Relaxed point defects in Cs2ZnTe2 (Ibam)

Each is one defect in a periodic cell, named by the atoms that it adds and removes. Nearby atoms may have rearranged, and its site needn't be the most stable one. Unless it was free, the lattice is the bulk crystal's, which may come from another functional.

One Zn vacancy (Cs24Te24Zn11), relaxed in r2SCAN:
59
Lattice="0 0 14.3647 11.8326 -7.6576 -17.9559 11.8326 7.6576 17.9559" pbc="T T T"
Cs 9.379 -5.41 -10.902
Te 13.296 -6.135 -10.683
Zn 11.833 -7.646 -9.039
Te 10.393 -6.136 -7.26
Cs 14.316 -5.436 -7.138
Cs 9.054 -5.646 -3.701
Cs 5.332 -2.186 -3.552
Cs 13.168 -2.116 -3.576
Te 12.443 -5.716 -2.382
Te 10.838 -6.056 -0.12
Cs 10.512 -2.211 -0.098
Cs 18.216 -2.236 -0.032
Te 6.456 -1.466 0.009
Te 14.367 -1.46 0.014
Cs 14.731 -5.473 0.377
Zn 7.938 -0.051 1.785
Zn 15.761 0.042 1.783
Te 17.217 -1.433 3.543
Cs 5.444 -2.27 3.612
Cs 13.259 -2.16 3.57
Te 9.339 -1.52 3.582
Te 6.621 1.474 3.592
Zn 0.327 -0.083 5.36
Zn 7.958 -0.017 5.396
Zn 15.805 0.019 5.352
Cs 18.322 -2.202 7.066
Te 14.402 -1.501 7.14
Cs 10.447 -2.183 7.199
Te 6.554 -1.481 7.193
Te 17.224 1.443 7.17
Te 9.314 1.5 7.198
Cs 5.469 2.243 7.216
Cs 13.289 2.215 7.181
Zn 15.771 -0.023 8.945
Zn 7.904 0.008 8.994
Te 17.093 -1.532 10.749
Te 14.377 1.477 10.746
Cs 10.448 2.22 10.739
Cs 18.274 2.187 10.738
Te 9.24 -1.513 10.769
Te 6.481 1.504 10.802
Zn 7.884 -0.023 12.568
Zn 15.729 -0.002 12.554
Cs 9.018 5.265 14.003
Te 9.308 1.436 14.335
Te 17.092 1.532 14.322
Cs 5.417 2.199 14.448
Cs 13.219 2.238 14.389
Te 10.104 5.943 17.585
Cs 10.481 2.151 17.919
Cs 18.272 2.27 17.914
Te 14.434 1.563 17.961
Cs 13.956 5.849 18.188
Cs 9.689 5.545 21.307
Te 13.576 5.999 21.848
Te 10.464 6.276 25.019
Cs 14.532 5.395 25.312
Te 13.217 6.211 28.723
Zn 11.285 7.236 30.148
